Relaxed surfaces of TiTa5C6 (C2/m)

Miller indices refer to the conventional cell with roughly a = 5.5 Å, b = 9.5 Å, c = 5.5 Å, beta = 109.6°. A slab's termination, or an adsorbate's site, needn't be the most stable one. Unless it was free, the lattice is the bulk crystal's, which may come from another functional.

A (131) slab with O added as an adsorbate (24 C, 1 O, 20 Ta and 4 Ti atoms), relaxed in RPBE with the first 24 atoms held:
49
Lattice="7.0753 0 0 2.8281 8.4891 0 0 0 21.6373" pbc="T T F"
C 5.664 2.833 6.149
C 2.825 1.414 6.15
C 1.417 4.25 6.167
C 4.244 5.662 6.173
C 7.076 7.069 6.17
C 9.901 8.484 6.159
Ta 3.533 3.54 6.35
Ta 6.379 4.958 6.346
Ti 2.123 6.366 6.343
Ta 4.941 7.784 6.349
Ta 4.947 0.699 6.35
Ta 0.715 2.12 6.35
C 4.935 0.713 8.408
C 0.721 2.115 8.407
C 3.532 3.519 8.407
C 6.363 4.953 8.426
C 2.124 6.368 8.407
C 4.96 7.797 8.407
Ti 2.825 1.417 8.526
Ta 5.658 2.836 8.522
Ta 1.42 4.263 8.518
Ta 4.227 5.664 8.522
Ta 7.093 7.063 8.515
Ta 2.827 8.469 8.499
Ta 4.898 0.726 10.642
Ta 0.764 2.077 10.648
Ta 3.511 3.471 10.626
Ti 6.347 4.956 10.625
Ta 2.141 6.391 10.647
Ta 4.97 7.848 10.639
C 7.066 0.001 10.739
C 2.831 1.415 10.716
C 5.672 2.843 10.737
C 8.467 4.256 10.738
C 4.258 5.655 10.729
C 7.076 7.053 10.74
Ti 7.072 0.004 12.808
Ta 5.658 2.819 12.797
Ta 8.477 4.241 12.8
Ta 4.25 5.666 12.786
Ta 7.083 7.077 12.804
C 4.967 0.698 12.955
C 7.76 2.126 12.959
C 3.535 3.551 12.982
C 6.37 4.95 12.954
C 9.196 6.372 12.952
C 4.943 7.763 12.969
Ta 2.816 1.408 13.432
O 2.808 1.406 15.18

A (131) slab (24 C, 20 Ta and 4 Ti atoms), relaxed in RPBE with the first 24 atoms held:
48
Lattice="7.0753 0 0 2.8281 8.4891 0 0 0 21.6373" pbc="T T F"
C 5.664 2.833 6.149
C 2.825 1.414 6.15
C 1.417 4.25 6.167
C 4.244 5.662 6.173
C 7.076 7.069 6.17
C 9.901 8.484 6.159
Ta 3.533 3.54 6.35
Ta 6.379 4.958 6.346
Ti 2.123 6.366 6.343
Ta 4.941 7.784 6.349
Ta 4.947 0.699 6.35
Ta 0.715 2.12 6.35
C 4.935 0.713 8.408
C 0.721 2.115 8.407
C 3.532 3.519 8.407
C 6.363 4.953 8.426
C 2.124 6.368 8.407
C 4.96 7.797 8.407
Ti 2.825 1.417 8.526
Ta 5.658 2.836 8.522
Ta 1.42 4.263 8.518
Ta 4.227 5.664 8.522
Ta 7.093 7.063 8.515
Ta 2.827 8.469 8.499
Ta 4.975 0.702 10.613
Ta 7.772 2.104 10.618
Ta 3.538 3.533 10.613
Ti 6.375 4.949 10.609
Ta 9.199 6.389 10.637
Ta 4.926 7.796 10.621
C 2.835 1.415 10.719
C 5.663 2.849 10.738
C 8.476 4.252 10.736
C 4.262 5.653 10.737
C 7.063 7.06 10.736
C 9.901 8.488 10.737
Ti 7.075 0.002 12.798
Ta 2.817 1.41 12.795
Ta 5.662 2.828 12.792
Ta 8.482 4.247 12.791
Ta 4.251 5.668 12.791
Ta 7.084 7.073 12.792
C 4.952 0.707 12.966
C 0.705 2.117 12.974
C 3.533 3.535 12.993
C 6.371 4.953 12.99
C 2.124 6.371 12.982
C 4.949 7.788 12.969

A (10-1) slab with O added as an adsorbate (24 C, 1 O, 20 Ta and 4 Ti atoms), relaxed in RPBE with the first 24 atoms held:
49
Lattice="6.3286 0 0 0 9.4932 0 0 0 21.6453" pbc="T T F"
C 3.168 0 6.145
C 6.326 0 6.156
C 0.001 3.167 6.176
C 3.163 3.166 6.176
C 0.001 6.326 6.176
C 3.163 6.327 6.176
Ti 1.581 4.747 6.344
Ta 4.746 4.747 6.349
Ta 1.578 1.59 6.355
Ta 4.752 1.575 6.355
Ta 1.578 7.903 6.355
Ta 4.752 7.918 6.355
C 1.571 1.572 8.413
C 4.756 1.573 8.41
C 1.579 4.747 8.406
C 4.749 4.747 8.432
C 1.571 7.921 8.413
C 4.756 7.92 8.41
Ti 0.006 0 8.535
Ta 3.159 0 8.505
Ta 0.011 3.182 8.517
Ta 3.153 3.192 8.523
Ta 0.011 6.311 8.517
Ta 3.153 6.301 8.523
Ta 1.555 1.521 10.649
Ta 1.582 4.747 10.638
Ti 4.744 4.747 10.612
Ta 1.555 7.972 10.649
C 6.326 0 10.727
Ta 4.772 1.529 10.655
C 3.172 3.173 10.738
C 6.318 3.174 10.746
C 3.172 6.321 10.738
C 6.318 6.319 10.746
Ta 4.772 7.965 10.655
C 3.164 0 10.753
Ti 3.163 0 12.831
Ta 3.168 3.158 12.795
Ta 6.321 3.17 12.806
Ta 3.168 6.335 12.795
Ta 6.321 6.323 12.806
C 1.593 1.595 12.96
C 4.732 1.593 12.959
C 1.579 4.747 12.983
C 4.746 4.747 12.978
C 1.593 7.898 12.96
C 4.732 7.9 12.959
Ta 0.001 0 13.416
O 0.002 0 15.165

A (10-1) slab (24 C, 20 Ta and 4 Ti atoms), relaxed in RPBE with the first 24 atoms held:
48
Lattice="6.3286 0 0 0 9.4932 0 0 0 21.6453" pbc="T T F"
C 3.168 0 6.145
C 6.326 0 6.156
C 0.001 3.167 6.176
C 3.163 3.166 6.176
C 0.001 6.326 6.176
C 3.163 6.327 6.176
Ti 1.581 4.747 6.344
Ta 4.746 4.747 6.349
Ta 1.578 1.59 6.355
Ta 4.752 1.575 6.355
Ta 1.578 7.903 6.355
Ta 4.752 7.918 6.355
C 1.571 1.572 8.413
C 4.756 1.573 8.41
C 1.579 4.747 8.406
C 4.749 4.747 8.432
C 1.571 7.921 8.413
C 4.756 7.92 8.41
Ti 0.006 0 8.535
Ta 3.159 0 8.505
Ta 0.011 3.182 8.517
Ta 3.153 3.192 8.523
Ta 0.011 6.311 8.517
Ta 3.153 6.301 8.523
Ta 1.59 1.553 10.626
Ta 4.739 1.563 10.633
Ta 1.585 4.747 10.644
Ti 4.743 4.747 10.612
Ta 1.59 7.94 10.626
Ta 4.739 7.93 10.633
C 3.166 0 10.744
C 6.328 0 10.719
C 3.175 3.174 10.736
C 6.319 3.174 10.739
C 3.175 6.319 10.736
C 6.319 6.319 10.739
Ta 0.001 0 12.803
Ti 3.166 0 12.808
Ta 3.17 3.156 12.795
Ta 6.323 3.171 12.796
Ta 3.17 6.337 12.795
Ta 6.323 6.322 12.796
C 1.584 1.58 12.974
C 4.746 1.579 12.974
C 1.58 4.747 13.005
C 4.749 4.747 12.998
C 1.584 7.913 12.974
C 4.746 7.914 12.974
